Relaxed structures: I-42d CuInTe2(110) on F-43m InAs(110)

1 cell of CuInTe2(110) on 2 of InAs(110), with [1-1-1] along [1-1-2]; the film is strained by −1.9% and −1.9% in the plane and +1.7% along its normal. The learned potential PET-MAD placed the film on the substrate, for up to three pairs of terminations. DFT then relaxed up to 6 Å on each side of the interface, with the rest of the substrate held and the rest of the film rigid, and the same atoms of each slab alone.

The interface (22 As, 11 Cu, 33 In and 22 Te atoms), relaxed in r2SCAN+rVV10:
88
Lattice="4.3047 6.0877 0 -4.3047 6.0877 0 0 0 60.48" pbc="T T F"
As -2.147 7.81 6.98
As 2.158 7.81 6.98
In 0.003 0.433 7.712
In 0.003 6.521 7.712
In -2.143 3.034 9.291
In -2.143 9.122 9.291
As 0.009 4.554 9.414
As 0.009 10.642 9.414
As -2.148 7.641 11.507
As 2.156 7.641 11.507
In 0.003 0.021 11.566
In 0.003 6.109 11.566
In -2.152 3.044 13.683
In 2.152 3.044 13.683
As 0 4.566 13.683
As 0 10.653 13.683
In 0 0 15.835
In 0 6.088 15.835
As -2.152 7.61 15.835
As 2.152 7.61 15.835
In -2.152 3.044 17.988
In 2.152 3.044 17.988
As 0 4.566 17.988
As 0 10.653 17.988
In 0 0 20.14
In 0 6.088 20.14
As -2.152 7.61 20.14
As 2.152 7.61 20.14
In -2.152 3.044 22.292
In 2.152 3.044 22.292
As 0 4.566 22.292
As 0 10.653 22.292
In 0 0.009 24.424
In -0.013 6.093 24.432
As 2.146 7.612 24.437
As -2.158 7.626 24.452
In -2.157 3.078 26.562
As 0.004 4.569 26.574
In -2.167 9.093 26.649
As -0.024 10.646 26.555
In 0.076 0.126 28.578
In -0.11 6.15 28.664
As 2.127 7.582 28.674
As -2.161 7.753 28.893
In -2.072 2.939 30.839
Cu 2.058 2.973 30.834
Te -0.151 10.57 30.866
Te 0.124 4.627 31.039
Te -2.031 7.646 32.961
Cu -0.02 6.081 33.124
In 4.291 6.081 33.191
Te 1.992 7.649 33.278
Te -0.154 4.607 35.2
In 2.124 3.003 35.358
Cu 2.15 9.124 35.356
Te 0.123 10.665 35.536
Te 2.283 7.644 37.435
In -0.013 6.067 37.587
Cu 4.285 6.077 37.59
Te -2.316 7.632 37.744
Te -0.163 10.679 39.668
Cu 2.133 3.035 39.818
In 2.136 9.109 39.825
Te 0.127 4.598 39.975
Te -2.021 7.644 41.899
Cu -0.02 6.077 42.055
In -0.013 12.155 42.051
Te 1.989 7.632 42.209
Te -0.163 4.591 44.133
In 2.136 3.021 44.29
Cu 2.133 9.123 44.282
Te 0.127 10.685 44.44
Te 2.283 7.644 46.364
In -0.013 6.067 46.516
Cu 4.285 6.077 46.52
Te -2.316 7.632 46.674
Te -0.163 10.679 48.598
In 2.115 9.089 48.745
Cu 2.131 3.028 48.752
Te 0.105 4.581 48.921
Te -1.925 7.576 50.779
In -4.263 6.106 50.961
Te 1.969 7.572 51.085
Cu 0.022 5.827 51.197
Cu -2.18 3.517 52.539
In 1.941 3.597 52.521
Te 0.04 10.784 53.374
Te -0.264 4.775 53.517

The strained slab of I-42d CuInTe2(110) alone (11 Cu, 11 In and 22 Te atoms), relaxed in r2SCAN+rVV10:
44
Lattice="4.3047 6.0877 0 -4.3047 6.0877 0 0 0 36" pbc="T T F"
Te 0.218 4.777 6.557
Te -0.073 10.79 6.679
Cu 2.151 3.519 7.485
In -1.983 3.567 7.496
Cu -0.061 5.87 8.851
Te -2.018 7.594 8.955
In 4.224 6.109 9.086
Te 1.884 7.596 9.291
Te -0.134 4.595 11.116
In -2.147 9.089 11.315
Cu 2.137 9.141 11.316
Te 0.124 10.704 11.462
Te 2.281 7.643 13.381
In -0.016 6.066 13.533
Cu 4.282 6.076 13.536
Te -2.319 7.631 13.691
Te -0.166 10.678 15.614
Cu 2.13 3.034 15.764
In 2.133 9.107 15.772
Te 0.125 4.596 15.921
Te -2.024 7.643 17.846
Cu -0.023 6.076 18.001
In 4.289 6.066 17.998
Te 1.986 7.631 18.155
Te -0.166 4.59 20.079
In 2.133 3.02 20.237
Cu 2.13 9.121 20.229
Te 0.125 10.684 20.386
Te 2.281 7.643 22.31
In -0.016 6.066 22.463
Cu 4.282 6.076 22.466
Te -2.319 7.631 22.62
Te -0.166 10.678 24.544
Cu 2.128 3.027 24.698
In 2.112 9.088 24.691
Te 0.102 4.58 24.867
Te -1.927 7.575 26.725
In -4.266 6.105 26.907
Te 1.966 7.57 27.031
Cu 0.019 5.825 27.143
Cu -2.183 3.515 28.486
In 1.938 3.596 28.467
Te 0.037 10.783 29.32
Te -0.267 4.773 29.463
